Relaxed crystal structures

Hf5SnN8 (C2/m), relaxed in r2SCAN:
{"group": "C2/m", "cell": {"a": 10.584, "b": 3.203, "c": 11.265, "beta": 106.01}, "sites": [["Sn", "2a", 0, 0, 0], ["Hf", "2c", 0, 0, 0.5], ["Hf", "4i", 0.2244, 0, 0.3618], ["Hf", "4i", 0.222, 0, 0.862], ["N", "4i", 0.1542, 0, 0.1685], ["N", "4i", 0.156, 0, 0.6698], ["N", "4i", 0.3775, 0, 0.0566], ["N", "4i", 0.3806, 0, 0.5556]]}

ScHf5N8 (C2/m), relaxed in r2SCAN:
{"group": "C2/m", "cell": {"a": 10.576, "b": 3.205, "c": 11.254, "beta": 105.43}, "sites": [["Sc", "2a", 0, 0, 0], ["Hf", "2c", 0, 0, 0.5], ["Hf", "4i", 0.2273, 0, 0.3622], ["Hf", "4i", 0.2282, 0, 0.8669], ["N", "4i", 0.1554, 0, 0.1717], ["N", "4i", 0.1541, 0, 0.6695], ["N", "4i", 0.3743, 0, 0.0536], ["N", "4i", 0.38, 0, 0.5547]]}

InHf29N40 (C2/m), relaxed in r2SCAN:
{"group": "C2/m", "cell": {"a": 10.596, "b": 16.023, "c": 11.266, "beta": 105.55}, "sites": [["In", "2a", 0, 0, 0], ["Hf", "4g", 0, 0.1977, 0], ["Hf", "4g", 0, 0.3994, 0], ["Hf", "2c", 0, 0, 0.5], ["Hf", "4h", 0, 0.1999, 0.5], ["Hf", "4h", 0, 0.3999, 0.5], ["Hf", "4i", 0.2273, 0, 0.363], ["Hf", "8j", 0.227, 0.1999, 0.363], ["Hf", "8j", 0.2267, 0.4001, 0.3626], ["Hf", "4i", 0.2253, 0, 0.8646], ["Hf", "8j", 0.2284, 0.1998, 0.864], ["Hf", "8j", 0.2262, 0.4, 0.8629], ["N", "4i", 0.1594, 0, 0.172], ["N", "8j", 0.154, 0.1991, 0.1705], ["N", "8j", 0.1534, 0.4003, 0.1707], ["N", "4i", 0.1547, 0, 0.6704], ["N", "8j", 0.1554, 0.1999, 0.6698], ["N", "8j", 0.1542, 0.3996, 0.6694], ["N", "4i", 0.3794, 0, 0.0541], ["N", "8j", 0.3802, 0.1999, 0.0544], ["N", "8j", 0.3738, 0.3958, 0.0565], ["N", "4i", 0.3801, 0, 0.555], ["N", "8j", 0.3802, 0.2001, 0.555], ["N", "8j", 0.3801, 0.4001, 0.5549]]}

CoHf29N40 (C2/m), relaxed in r2SCAN:
{"group": "C2/m", "cell": {"a": 10.537, "b": 15.981, "c": 11.246, "beta": 106.03}, "sites": [["Co", "2a", 0, 0, 0], ["Hf", "4g", 0, 0.1955, 0], ["Hf", "4g", 0, 0.3994, 0], ["Hf", "2c", 0, 0, 0.5], ["Hf", "4h", 0, 0.2001, 0.5], ["Hf", "4h", 0, 0.4, 0.5], ["Hf", "4i", 0.2234, 0, 0.3615], ["Hf", "8j", 0.2258, 0.1995, 0.3624], ["Hf", "8j", 0.2261, 0.4002, 0.3615], ["Hf", "4i", 0.2179, 0, 0.8635], ["Hf", "8j", 0.2273, 0.2, 0.8633], ["Hf", "8j", 0.2299, 0.3998, 0.8683], ["N", "4i", 0.1368, 0, 0.1557], ["N", "8j", 0.1536, 0.1998, 0.1698], ["N", "8j", 0.1554, 0.4007, 0.1699], ["N", "4i", 0.1538, 0, 0.6699], ["N", "8j", 0.1556, 0.2004, 0.6694], ["N", "8j", 0.1579, 0.4021, 0.6723], ["N", "4i", 0.3768, 0, 0.0554], ["N", "8j", 0.3793, 0.1989, 0.0555], ["N", "8j", 0.3776, 0.3972, 0.057], ["N", "4i", 0.3776, 0, 0.5529], ["N", "8j", 0.3807, 0.1994, 0.555], ["N", "8j", 0.3813, 0.4, 0.5565]]}

MnHf29N40 (C2/m), relaxed in r2SCAN:
{"group": "C2/m", "cell": {"a": 10.518, "b": 15.962, "c": 11.262, "beta": 105.7}, "sites": [["Mn", "2a", 0, 0, 0], ["Hf", "4g", 0, 0.196, 0], ["Hf", "4g", 0, 0.3994, 0], ["Hf", "2c", 0, 0, 0.5], ["Hf", "4h", 0, 0.2002, 0.5], ["Hf", "4h", 0, 0.4005, 0.5], ["Hf", "4i", 0.2227, 0, 0.3605], ["Hf", "8j", 0.2267, 0.1998, 0.3631], ["Hf", "8j", 0.2267, 0.4003, 0.3617], ["Hf", "4i", 0.2197, 0, 0.8637], ["Hf", "8j", 0.2274, 0.2011, 0.8631], ["Hf", "8j", 0.2295, 0.4011, 0.8647], ["N", "4i", 0.1446, 0, 0.164], ["N", "8j", 0.154, 0.2006, 0.17], ["N", "8j", 0.1565, 0.4004, 0.169], ["N", "4i", 0.1533, 0, 0.6703], ["N", "8j", 0.1544, 0.2004, 0.6702], ["N", "8j", 0.1565, 0.4013, 0.6712], ["N", "4i", 0.3784, 0, 0.056], ["N", "8j", 0.3788, 0.2, 0.0549], ["N", "8j", 0.3836, 0.403, 0.0533], ["N", "4i", 0.3793, 0, 0.5553], ["N", "8j", 0.3799, 0.1996, 0.5549], ["N", "8j", 0.3804, 0.3999, 0.5552]]}

FeHf29N40 (C2/m), relaxed in r2SCAN:
{"group": "C2/m", "cell": {"a": 10.538, "b": 15.979, "c": 11.252, "beta": 105.9}, "sites": [["Fe", "2a", 0, 0, 0], ["Hf", "4g", 0, 0.197, 0], ["Hf", "4g", 0, 0.3996, 0], ["Hf", "2c", 0, 0, 0.5], ["Hf", "4h", 0, 0.2002, 0.5], ["Hf", "4h", 0, 0.4002, 0.5], ["Hf", "4i", 0.2231, 0, 0.3607], ["Hf", "8j", 0.2262, 0.1997, 0.3625], ["Hf", "8j", 0.2265, 0.4002, 0.3621], ["Hf", "4i", 0.2202, 0, 0.8633], ["Hf", "8j", 0.2269, 0.2002, 0.8631], ["Hf", "8j", 0.2302, 0.4003, 0.867], ["N", "4i", 0.1414, 0, 0.1599], ["N", "8j", 0.154, 0.2002, 0.1698], ["N", "8j", 0.1558, 0.4006, 0.1696], ["N", "4i", 0.1538, 0, 0.6699], ["N", "8j", 0.1551, 0.2003, 0.6697], ["N", "8j", 0.1574, 0.4018, 0.6718], ["N", "4i", 0.3779, 0, 0.0555], ["N", "8j", 0.3796, 0.1996, 0.0553], ["N", "8j", 0.3796, 0.3993, 0.0555], ["N", "4i", 0.3784, 0, 0.554], ["N", "8j", 0.3804, 0.1995, 0.555], ["N", "8j", 0.3809, 0.3999, 0.5559]]}

Hf29RuN40 (C2/m), relaxed in r2SCAN:
{"group": "C2/m", "cell": {"a": 10.528, "b": 15.968, "c": 11.256, "beta": 105.68}, "sites": [["Ru", "2a", 0, 0, 0], ["Hf", "4g", 0, 0.1956, 0], ["Hf", "4g", 0, 0.3994, 0], ["Hf", "2c", 0, 0, 0.5], ["Hf", "4h", 0, 0.1999, 0.5], ["Hf", "4h", 0, 0.4001, 0.5], ["Hf", "4i", 0.2246, 0, 0.3624], ["Hf", "8j", 0.2265, 0.1999, 0.3629], ["Hf", "8j", 0.2262, 0.4004, 0.3611], ["Hf", "4i", 0.2181, 0, 0.8642], ["Hf", "8j", 0.2277, 0.2002, 0.8635], ["Hf", "8j", 0.2278, 0.4001, 0.8647], ["N", "4i", 0.144, 0, 0.1643], ["N", "8j", 0.1537, 0.2, 0.1699], ["N", "8j", 0.1549, 0.4006, 0.1697], ["N", "4i", 0.1532, 0, 0.6706], ["N", "8j", 0.1548, 0.2002, 0.6702], ["N", "8j", 0.156, 0.4011, 0.6714], ["N", "4i", 0.3767, 0, 0.0554], ["N", "8j", 0.3788, 0.199, 0.0552], ["N", "8j", 0.3802, 0.3995, 0.056], ["N", "4i", 0.3787, 0, 0.5542], ["N", "8j", 0.3801, 0.1997, 0.5548], ["N", "8j", 0.3805, 0.4, 0.5556]]}

InHf29N40 (Cm), relaxed in r2SCAN:
{"group": "Cm", "cell": {"a": 10.579, "b": 16.018, "c": 11.281, "beta": 105.52}, "sites": [["In", "2a", 0.2214, 0, 0.8627], ["Hf", "2a", 0.0008, 0, -0.0019], ["Hf", "4b", 0.0009, 0.2004, 0.0004], ["Hf", "4b", -0.0003, 0.4004, 0], ["Hf", "2a", 0.0004, 0, 0.4989], ["Hf", "4b", -0.0001, 0.1998, 0.4996], ["Hf", "4b", -0.0002, 0.4, 0.4998], ["Hf", "2a", 0.227, 0, 0.363], ["Hf", "2a", 0.7729, 0, 0.6368], ["Hf", "4b", 0.227, 0.1997, 0.3631], ["Hf", "4b", 0.7725, 0.2002, 0.6369], ["Hf", "4b", 0.2271, 0.4, 0.3628], ["Hf", "4b", 0.7743, 0.4002, 0.6384], ["Hf", "2a", 0.7733, 0, 0.1362], ["Hf", "4b", 0.2293, 0.1984, 0.8633], ["Hf", "4b", 0.7727, 0.2001, 0.1367], ["Hf", "4b", 0.2269, 0.3995, 0.8635], ["Hf", "4b", 0.7737, 0.4005, 0.1367], ["N", "2a", 0.1548, 0, 0.1693], ["N", "2a", 0.8456, 0, 0.8296], ["N", "4b", 0.1546, 0.2006, 0.1708], ["N", "4b", 0.8446, 0.1999, 0.83], ["N", "4b", 0.1557, 0.4, 0.1705], ["N", "4b", 0.8526, 0.396, 0.8283], ["N", "2a", 0.1534, 0, 0.6619], ["N", "2a", 0.8441, 0, 0.3293], ["N", "4b", 0.1545, 0.1994, 0.67], ["N", "4b", 0.8454, 0.1998, 0.33], ["N", "4b", 0.1547, 0.4, 0.67], ["N", "4b", 0.8451, 0.3998, 0.3301], ["N", "2a", 0.3844, 0, 0.0633], ["N", "2a", 0.6214, 0, 0.9466], ["N", "4b", 0.3797, 0.1994, 0.0553], ["N", "4b", 0.6213, 0.1994, 0.9467], ["N", "4b", 0.3797, 0.4003, 0.0543], ["N", "4b", 0.6184, 0.3965, 0.9485], ["N", "2a", 0.3803, 0, 0.5533], ["N", "2a", 0.6202, 0, 0.4454], ["N", "4b", 0.3796, 0.2002, 0.554], ["N", "4b", 0.6202, 0.2001, 0.4457], ["N", "4b", 0.3794, 0.3999, 0.5544], ["N", "4b", 0.619, 0.3995, 0.4425]]}

MnHf29N40 (Cm), relaxed in r2SCAN:
{"group": "Cm", "cell": {"a": 10.572, "b": 15.963, "c": 11.218, "beta": 105.38}, "sites": [["Mn", "2a", 0.2452, 0, 0.863], ["Hf", "2a", 0.0082, 0, 0.9882], ["Hf", "4b", -0.0013, 0.2008, -0.0001], ["Hf", "4b", 0.0031, 0.4009, 0.0021], ["Hf", "2a", 0.001, 0, 0.5043], ["Hf", "4b", 0.0001, 0.1999, 0.5008], ["Hf", "4b", -0.0005, 0.3998, 0.4994], ["Hf", "2a", 0.2257, 0, 0.3616], ["Hf", "2a", 0.7714, 0, 0.6366], ["Hf", "4b", 0.2273, 0.1999, 0.3628], ["Hf", "4b", 0.7725, 0.2006, 0.6372], ["Hf", "4b", 0.2284, 0.4003, 0.3635], ["Hf", "4b", 0.7723, 0.4014, 0.6377], ["Hf", "2a", 0.7806, 0, 0.1368], ["Hf", "4b", 0.2253, 0.1971, 0.8636], ["Hf", "4b", 0.7733, 0.1999, 0.1369], ["Hf", "4b", 0.2287, 0.3993, 0.8639], ["Hf", "4b", 0.7716, 0.4003, 0.1344], ["N", "2a", 0.1532, 0, 0.1673], ["N", "2a", 0.8454, 0, 0.8284], ["N", "4b", 0.1546, 0.2005, 0.1698], ["N", "4b", 0.8455, 0.2021, 0.8296], ["N", "4b", 0.1567, 0.4008, 0.1704], ["N", "4b", 0.8447, 0.4063, 0.8317], ["N", "2a", 0.1564, 0, 0.6799], ["N", "2a", 0.8489, 0, 0.3316], ["N", "4b", 0.155, 0.1989, 0.671], ["N", "4b", 0.8463, 0.2002, 0.3301], ["N", "4b", 0.1541, 0.3995, 0.67], ["N", "4b", 0.8447, 0.4003, 0.3288], ["N", "2a", 0.3786, 0, 0.0516], ["N", "2a", 0.6229, 0, 0.9459], ["N", "4b", 0.3803, 0.1993, 0.0543], ["N", "4b", 0.6198, 0.1994, 0.944], ["N", "4b", 0.3809, 0.3991, 0.0535], ["N", "4b", 0.6222, 0.3989, 0.9438], ["N", "2a", 0.3793, 0, 0.555], ["N", "2a", 0.6201, 0, 0.4441], ["N", "4b", 0.3802, 0.1997, 0.5555], ["N", "4b", 0.62, 0.2003, 0.4446], ["N", "4b", 0.3799, 0.3998, 0.5558], ["N", "4b", 0.6208, 0.4009, 0.4472]]}
